Relaxed structures: amorphous Al31Ti24Si23Hf22 oxide

A learned potential made each cell by melting and quenching, and DFT then relaxed it at 0 K.

A cell of the glass, with its volume free (Al10Hf8O63Si8Ti8), relaxed in r2SCAN+rVV10:
97
Lattice="10.7816 0 0 0 10.7816 0 0 0 10.7816" pbc="T T T"
Ti 8.591 9.2 -0.001
O 10.392 6.532 0.289
O 0.363 1.597 0.796
Si 7.706 4.221 0.778
Al 1.05 7.678 0.796
O 5.078 7.9 0.754
O 0.182 9.205 0.823
Al 1.108 10.707 0.787
O 8.369 2.738 0.885
O 0.435 4.108 1.195
O 5.867 1.036 1.446
O 2.719 2.87 1.487
Hf 4.36 4.008 1.585
Si 1.14 2.782 1.664
O 8.684 5.193 1.679
O 2.635 8.34 1.736
O 6.472 4.387 1.845
Al 10.419 5.486 1.776
Si 4.028 7.442 1.846
O 8.436 9.049 1.779
O 3.786 5.86 1.956
O 0.81 6.714 2.405
O 1.608 0.073 2.521
Si 5.36 1.356 2.938
Si 9.264 9.616 3
O 9.856 0.328 3.054
O 4.875 2.857 3.147
O 4.553 8.15 3.24
O 0.877 2.615 3.404
Hf 2.876 9.579 3.41
O 4.221 0.301 3.515
Hf 7.919 4.74 3.57
O 10.128 5.047 3.61
O 7.707 6.859 3.638
O 8.286 2.831 3.789
O 10.076 8.418 3.784
Al 0.644 0.814 3.917
Ti 0.57 6.947 4.184
O 8.12 9.771 4.198
O 6.318 0.968 4.264
Al 0.481 4.016 4.529
O 1.908 8.083 4.542
Hf 8.365 1.126 4.692
Ti 8.391 7.884 4.818
Al 4.923 7.757 4.908
O 1.595 5.367 5.012
O 1.775 10.561 4.975
O 4.415 6.178 5.234
Al 4.986 0.182 5.281
O 10.311 1.227 5.284
O 4.104 9.356 5.4
O 7.926 5.064 5.576
O 9.874 6.743 5.571
O 6.526 8.146 5.568
O 10.295 3.996 6.059
Al 2.962 5.911 6.083
O 4.287 1.489 6.242
Si 9.325 5.334 6.314
Ti 2.221 9.327 6.333
O 1.546 2.197 6.632
O 8.166 1.741 6.655
O 8.508 9.163 6.655
O 6.211 10.549 6.656
O 2.747 7.564 6.893
O 0.592 8.828 6.896
Si 6.88 9.075 6.881
Si 2.949 1.623 7.18
Hf 10.348 2.097 7.156
O 2.759 10.766 7.642
O 3.195 5.205 7.715
Hf 6.439 1.631 7.825
O 5.835 3.482 7.784
Ti 9.969 9.4 7.801
O 9.357 5.7 7.852
O 10.351 0.308 8.041
O 6.589 8.269 8.178
O 3.357 2.552 8.437
Ti 4.416 4.048 8.706
Hf 3.256 7.047 8.827
O 9.984 2.8 9.01
O 4.163 8.814 9.122
O 5.097 0.658 9.245
O 9.54 8.364 9.229
Al 3.591 10.472 9.289
O 5.029 6.3 9.355
O 7.429 1.581 9.536
Hf 9.015 6.291 9.691
Ti 5.895 7.882 9.909
O 7.775 4.75 10.063
O 2.012 7.07 10.247
Ti 9.358 1.878 10.41
O 6.855 9.758 10.43
O 9.265 0.079 10.51
O 4.751 3.782 10.453
O 7.598 7.402 10.516
O 2.431 10.701 10.492
Al 6.286 0.629 10.578

A cell of the glass, with its volume free (Al12Hf7O66Si8Ti9), relaxed in r2SCAN+rVV10:
102
Lattice="10.7067 0 0 0 10.7067 0 0 0 10.7067" pbc="T T T"
O 0.616 10.521 0.102
O 2.147 8.495 0.25
O 8.429 0.592 0.27
O 10.661 2.829 0.302
O 2.711 1.751 0.475
Ti 8.357 9.503 0.854
Ti 2.513 10.568 0.889
Hf 1.683 3.745 1.011
O 4.678 7.744 1.244
O 8.729 7.264 1.297
Hf 10.4 1.141 1.433
O 1.642 5.731 1.361
Al 5.476 6.173 1.444
Al 5.48 9.321 1.357
Ti 2.73 7.165 1.499
O 4.094 10.305 1.664
O 9.44 10.09 2.238
O 4.018 5.661 2.254
O 6.842 5.841 2.348
O 6.883 9.825 2.332
O 1.514 0.453 2.355
O 0.652 2.709 2.545
Si 8.341 6.352 2.628
O 8.927 1.969 2.763
O 2.934 3.414 2.78
O 9.293 5.038 2.784
O 2.19 8.186 2.838
Hf 8.025 0.293 3.516
Si 3.635 4.691 3.513
Hf 9.895 3.495 3.845
O 8.359 7.326 3.908
Hf 1.976 1.696 3.956
O 6.64 1.523 4.23
Si 2.529 8.65 4.345
O 3.957 1.716 4.441
O 4.93 4.439 4.446
O 2.559 5.511 4.422
O 10.586 1.073 4.567
O 2.535 10.262 4.598
O 4.04 8.21 4.746
O 1.067 3.366 4.866
Si 5.374 1.743 5.161
O 10.45 5.471 5.197
O 8.121 9.856 5.181
O 1.401 7.964 5.276
Al 7.906 8.067 5.382
O 8.813 3.513 5.56
Ti 1.422 5.01 5.733
O 6.982 5.886 5.877
Al 3.474 0.018 6.055
O 5.264 0.339 6.121
Si 10.202 0.773 6.097
Ti 5.529 4.874 6.157
O 6.373 8.494 6.193
O 2.359 1.325 6.339
O 5.577 2.861 6.346
O 8.639 1.128 6.528
Hf 8.884 5.394 6.468
O 4.313 6.179 6.539
Ti 4.69 7.94 6.462
O 9.158 7.483 6.568
O 10.633 10.077 6.658
Hf 0.346 8.186 6.86
Ti 7.141 10.551 6.865
O 0.069 2.072 6.981
O 2.202 3.909 7.077
O 3.398 9.274 7.084
Si 1.66 2.409 7.298
Al 8.996 2.814 7.284
O 1.106 6.288 7.455
O 7.506 4.009 7.746
O 9.943 4.394 7.825
O 7.589 9.478 8.134
O 6.834 1.209 8.234
Al 5.829 2.734 8.166
O 5.225 4.523 8.234
O 4.984 8.046 8.571
O 1.318 8.817 8.552
O 4.418 1.934 8.805
O 1.826 2.046 8.853
O 9.175 2.328 8.996
Ti 3.222 8.794 8.999
Si 1.284 6.019 9.065
Al 6.66 8.302 9.095
O 7.619 6.81 9.199
O 2.863 6.427 9.398
Ti 7.09 4.788 9.49
Al 4.16 5.199 9.452
Al 10.069 3.763 9.591
Al 7.782 1.597 9.704
Si 3.19 2.282 9.711
O 0.967 4.582 9.723
O 0.149 6.963 9.816
O 3.457 10.293 9.758
O 6.733 3.043 9.989
Al 0.482 8.875 10.136
O 8.829 4.961 10.233
O 9.372 8.761 10.191
O 3.334 3.857 10.264
Al 9.09 6.836 10.3
O 5.55 5.564 10.501
O 6.609 9.102 10.68

A cell of the glass, with its volume free (Al10Hf8O63Si8Ti8), relaxed in r2SCAN+rVV10:
97
Lattice="10.4815 0 0 0 10.4815 0 0 0 10.4815" pbc="T T T"
Si 5.718 0.249 0.132
Si 8.726 2.973 0.071
O 7.698 7.261 0.119
O 7.115 10.067 0.547
O 0.384 6.058 0.67
O 4.809 1.405 0.764
O 10.151 3.127 0.845
O 9.684 0.376 0.933
Si 6.297 3.891 0.939
O 7.424 2.728 1.09
O 5.256 6.875 1.067
O 2.821 7.454 1.111
Al 4.288 8.396 1.143
O 2.344 2.416 1.289
Ti 0.66 1.149 1.52
O 7.039 5.165 1.524
Al 3.707 5.859 1.547
Si 6.852 6.746 1.47
O 4.766 3.979 1.608
Hf 0.949 8.204 1.612
Al 8.42 9.944 1.772
O 1.563 10.099 1.844
Hf 0.301 4.624 2.128
O 2.465 4.822 2.332
O 9.525 8.596 2.335
O 4.845 9.185 2.522
O 7.304 7.422 2.84
O 9.208 5.317 2.96
O 7.593 0.187 3.092
O 10.379 1.811 3.076
Hf 3.474 2.923 3.144
O 0.826 6.754 3.19
O 3.921 6.589 3.349
O 5.137 1.981 3.376
Hf 9.133 7.071 3.822
O 0.974 4.002 4.032
Ti 6.44 0.978 4.139
O 2.314 1.669 4.19
Hf 2.283 5.754 4.303
Hf 4.449 8.376 4.26
O 2.743 9.261 4.298
Ti 0.512 2.34 4.652
O 3.534 4.201 4.721
O 7.612 2.111 4.958
O 5.573 10.001 4.959
Al 2.201 0.155 5.096
O 0.409 0.344 5.227
O 0.013 8.029 5.377
O 8.247 6.323 5.451
O 2.801 7.204 5.75
O 5.948 7.555 5.822
O 8.182 9.168 5.766
O 9.622 3.326 5.909
O 5.957 4.923 5.866
O 0.918 5.57 6.085
Ti 9.828 9.632 6.146
O 4.851 2.346 6.196
Al 4.53 4.027 6.166
Si 6.823 6.205 6.163
Si 8.334 2.389 6.346
Al 6.448 9.236 6.363
O 1.395 2.648 6.639
Ti 1.272 7.307 6.636
O 2.765 0.423 6.729
Al 0.436 4.074 6.887
O 6.711 0.461 6.961
O 9.066 1.024 7.024
O 4.693 9.344 7.267
Hf 4.701 0.905 7.417
O 7.46 3.127 7.468
O 0.745 9.035 7.506
O 3.729 4.657 7.608
Al 1.857 1.456 7.824
O 7.17 6.048 7.87
O 6.832 8.657 8.242
O 9.738 6.853 8.318
O 1.998 6.566 8.44
Ti 7.849 0.49 8.481
O 0.47 4.309 8.619
Al 7.135 4.371 8.611
Si 3.443 5.754 8.734
Al 5.089 8.461 8.668
O 9.099 9.471 8.749
O 3.331 1.917 8.752
O 4.556 6.879 8.865
Ti 8.123 7.524 8.892
Si 0.277 9.6 8.996
O 0.9 0.609 9.054
O 6.003 0.885 9.134
Ti 0.434 5.918 9.349
O 8.626 1.739 9.51
O 5.819 3.911 9.811
O 8.456 4.375 9.761
O 0.621 8.538 10.134
O 3.248 5.009 10.211
O 4.741 9.375 10.201
Hf 3.725 2.905 10.417

A cell of the glass, with its volume free (Al12Hf8O66Si8Ti8), relaxed in r2SCAN+rVV10:
102
Lattice="10.6247 0 0 0 10.6247 0 0 0 10.6247" pbc="T T T"
O 3.836 6.796 0.298
Al 9.417 9.319 0.419
Ti 10.548 2.187 0.458
O 10.391 0.173 0.925
O 1.475 6.314 0.931
Hf 5.758 6.928 0.934
Al 6.444 10.225 0.932
Hf 5.061 2.997 1.072
O 3.238 3.961 1.1
O 0.432 3.905 1.231
O 8.117 10.358 1.263
O 1.339 8.793 1.421
O 5.712 8.762 1.388
O 1.615 1.545 1.578
O 5.695 1.02 1.669
Al 3.208 5.721 1.723
O 9.434 8.155 1.879
O 9.56 2.276 2.096
O 5.153 5.33 2.065
Ti 1.271 10.434 2.216
Al 9.077 0.62 2.451
Ti 2.257 3.086 2.517
O 7.31 6.607 2.636
Hf 0.588 7.237 2.722
Al 10.012 3.93 2.769
O 2.94 7.218 2.807
O 10.237 5.629 2.891
O 5.957 3.142 2.994
Si 8.305 7.86 3.076
O 2.546 4.911 3.233
O 2.918 10.09 3.207
O 3.546 2.14 3.317
Al 6.017 1.4 3.353
O 10.389 10.444 3.454
O 7.784 1.218 3.641
Hf 6.456 4.948 3.635
O 7.426 9.121 3.58
O 0.757 3.266 3.742
O 8.398 3.889 3.727
Ti 3.193 8.383 4.152
O 9.398 7.584 4.274
O 1.216 8.381 4.286
Al 3.456 0.617 4.495
O 5.263 0.43 4.589
Si 8.313 2.486 4.608
O 4.922 8.037 4.643
O 4.858 5.246 4.814
Al 3.037 5.213 4.855
O 1.922 1.187 5.184
O 9.679 1.917 5.183
Ti 0.845 2.509 5.439
Hf 6.54 9.209 5.39
Hf 10.414 9.386 5.355
O 7.089 2.766 5.597
O 7.028 7.166 5.658
O 3.218 9.699 5.717
O 2.74 6.734 5.772
O 2.451 3.873 5.867
O 8.951 5.328 6.101
Al 8.905 7.161 6.068
O 8.553 9.092 6.091
Hf 5.191 6.487 6.444
O 0.045 7.582 6.544
O 4.618 2.617 6.716
Al 6.161 1.9 6.774
O 6.58 0.14 6.864
O 0.543 10.264 6.949
O 0.357 2.677 7.204
Si 3.528 3.696 7.158
O 6.45 5.12 7.175
Al 1.58 7.048 7.223
O 5.051 8.438 7.199
Si 3.653 9.312 7.222
Si 8.025 5.177 7.394
O 3.951 5.212 7.488
O 3.835 0.108 7.975
O 8.39 6.729 8.017
O 2.548 8.366 8.032
O 6.976 1.993 8.419
O 2.705 3.056 8.391
Al 7.274 0.189 8.496
Si 1.184 2.626 8.54
O 8.41 4.153 8.574
Ti 0.069 10.342 8.645
O 8.957 10.58 8.787
O 1.338 6.308 8.92
O 0.963 1.232 9.387
Si 7.704 3.027 9.491
O 0.451 3.612 9.576
Si 8.261 6.916 9.642
Ti 4.25 0.254 9.722
O 0.261 8.889 9.766
O 6.121 10.422 9.793
O 6.838 6.288 10.071
O 8.236 8.434 10.093
O 8.907 2.254 10.228
Ti 0.47 5.308 10.327
O 9.484 6.065 10.35
Hf 2.165 7.959 10.261
O 4.13 1.877 10.353
O 3.248 9.616 10.456
O 6.581 3.501 10.557

A cell of the glass, with its volume free (Al10Hf8O65Si8Ti9), relaxed in r2SCAN+rVV10:
100
Lattice="10.6888 0 0 0 10.6888 0 0 0 10.6888" pbc="T T T"
Hf 7.359 4.491 0.001
Ti 1.585 1.586 0.076
O 5.977 3.197 0.113
Ti 2.27 7.62 0.057
O 6.671 6.315 0.228
O 3.885 6.494 0.605
O 3.619 9.461 0.68
Hf 7.688 8.074 0.828
O 0.512 0.447 1.11
Hf 0.069 5.52 1.426
O 9.052 9.646 1.384
Si 3.057 3.295 1.544
O 9.456 7.038 1.602
O 2.003 4.548 1.713
O 1.617 7.024 1.684
O 2.421 1.814 1.841
O 6.565 9.583 1.798
O 7.873 4.361 1.979
Al 4.808 9.492 1.967
O 8.192 1.712 2.107
O 10.306 3.448 2.242
Si 8.713 3.147 2.547
Hf 3.316 6.05 2.564
O 4.093 3.838 2.663
O 7.301 7.134 2.733
O 4.685 7.851 2.699
Ti 1.02 0.732 2.913
Hf 8.042 10.564 2.854
O 4.64 10.625 3.289
O 10.447 5.58 3.435
Si 5.91 7.153 3.544
O 10.138 0.276 3.609
O 2.091 9.994 3.595
O 5.215 5.692 3.718
Ti 9.135 7.161 3.652
O 1.214 2.289 3.975
Al 0.063 3.841 4.043
O 8.566 9.007 4.044
O 6.342 2.882 4.247
Al 5.045 3.996 4.221
O 2.437 6.692 4.164
O 8.924 3.159 4.275
Si 3.529 10.401 4.396
O 7.884 0.773 4.827
O 6.186 7.84 4.959
O 10.429 7.924 5.034
Si 7.614 2.365 5.071
O 8.432 6.299 5.089
Hf 1.71 8.22 5.133
O 3.21 1.017 5.32
Al 2.39 2.712 5.286
O 3.618 9.109 5.381
O 3.781 3.842 5.469
O 1.023 4.09 5.483
Hf 9.673 10.307 5.583
O 0.97 10.193 6.058
O 5.958 4.907 6.427
O 4.227 6.683 6.54
Ti 6.066 6.906 6.494
O 7.43 2.745 6.632
Ti 9.213 7.178 6.559
Al 2.225 0.475 6.874
O 9.561 1.119 6.926
O 8.91 9.033 6.934
O 1.894 2.206 7.004
Al 4.106 4.925 7.115
O 2.043 7.772 7.052
Al 1.127 3.785 7.188
Al 3.791 8.394 7.23
O 5.621 8.555 7.417
Si 6.547 3.797 7.514
O 10.501 6.474 7.466
O 7.617 7.008 7.595
O 2.369 4.952 7.677
O 3.374 10.115 7.689
O 10.353 3.976 7.997
O 5.075 3.206 8.053
Al 1.447 6.444 8.069
Si 8.979 1.052 8.437
Hf 7.362 8.984 8.403
O 7.583 0.252 8.5
O 7.425 4.439 8.663
O 4.894 5.707 8.714
O 3.646 8.093 9.177
O 10.138 0.238 9.281
O 8.853 2.393 9.389
O 2.235 0.618 9.472
Si 9.992 3.556 9.469
Ti 3.716 10.178 9.597
O 4.899 0.765 9.715
Al 4.836 2.528 9.723
O 1.375 6.358 9.831
O 8.841 8.523 9.84
Ti 5.062 6.914 9.937
O 6.221 8.54 10.048
O 0.643 2.972 10.179
O 1.075 8.929 10.332
O 9.52 4.717 10.519
O 3.337 2.978 10.649
Ti 10.189 9.706 10.58

A cell of the glass, with its volume free (Al12Hf7O66Si8Ti9), relaxed in r2SCAN+rVV10:
102
Lattice="10.8515 0 0 0 10.8515 0 0 0 10.8515" pbc="T T T"
O 3.829 6.794 0.128
Al 9.592 7.258 0.104
Al 3.553 9.689 0.093
Si 2.524 1.925 0.273
O 3.85 2.85 0.341
O 2.124 5.024 0.272
O 6.276 7.197 0.253
O 2.894 0.384 0.411
Ti 0.417 4.89 0.781
O 6.628 1.723 0.866
O 9.274 8.647 1.112
O 1.401 2.457 1.302
O 4.802 5.08 1.502
O 9.647 6.143 1.606
O 1.548 7.632 1.578
O 4.18 8.986 1.634
O 7.78 4.293 1.733
Hf 6 3.533 1.849
Hf 5.065 7.016 1.848
O 8.263 10.709 1.964
Si 7.021 0.848 2.223
Si 8.298 5.664 2.358
O 5.632 0.184 2.72
O 0.441 4.45 2.677
O 6.99 6.594 2.711
Al 9.459 9.471 2.697
O 0.148 10.149 2.809
Al 1.442 2.99 2.957
O 3.067 6.179 3.004
Si 1.947 7.375 3.135
Ti 4.051 10.185 3.178
O 2.737 0.439 3.318
O 7.264 2.129 3.293
O 2.965 3.499 3.623
O 5.531 4.327 3.728
Al 1.033 0.263 3.865
O 8.706 5.357 3.94
O 2.783 8.566 3.93
O 0.565 1.974 4.018
O 9.129 8.438 4.04
O 0.754 6.885 4.102
Ti 3.772 4.91 4.249
Ti 10.596 5.351 4.175
O 5.041 7.015 4.242
Hf 6.688 5.793 4.78
Si 7.433 2.297 5.004
O 4.677 9.798 4.962
Al 4.041 8.153 5.172
O 7.432 9.92 5.212
O 8.905 1.851 5.434
O 0.063 4.206 5.387
Si 8.337 8.627 5.427
O 6.143 1.505 5.53
O 0.768 0.082 5.572
O 7.242 3.832 5.656
O 7.505 7.265 5.74
O 2.78 5.318 5.808
Al 6.02 10.662 5.764
Hf 10.818 2.171 6.047
O 5.205 5.238 6.241
O 3.613 7.718 6.819
O 9.218 8.896 6.793
O 1.84 2.411 6.895
Al 1.006 10.448 7.183
Ti 6.34 4.107 7.383
Ti 3.569 5.76 7.354
O 5.689 10.364 7.457
O 10.121 6.547 7.746
O 0.721 8.734 7.689
O 2.702 10.105 7.651
O 10.74 0.773 7.837
O 10.217 3.342 7.777
Si 10.051 8.142 7.941
O 7.668 5.071 8.084
Al 2.451 8.34 8.138
Si 2.661 2.597 8.229
Al 4.171 10.83 8.229
O 6.259 2.651 8.34
O 3.909 1.628 8.393
O 3.197 4.122 8.484
O 6.827 7.969 8.569
O 5.18 5.577 8.75
O 2.433 6.614 8.676
Hf 9.57 4.96 8.753
Al 6.353 9.589 8.92
Hf 10.384 1.991 9.406
Ti 6.75 6.492 9.512
O 9.617 8.552 9.495
O 1.747 2.214 9.622
O 8.545 2.489 9.734
O 4.756 9.905 9.673
O 7.524 10.508 9.812
Al 6.872 2.505 10.016
O 2.359 8.781 9.968
O 8.503 6.135 10.13
O 10.504 3.911 10.375
Hf 4.139 4.743 10.402
O 0.223 6.437 10.425
O 10.277 0.369 10.612
O 6.087 3.974 10.615
Ti 2.058 7.07 10.69
Ti 8.998 10.065 10.719
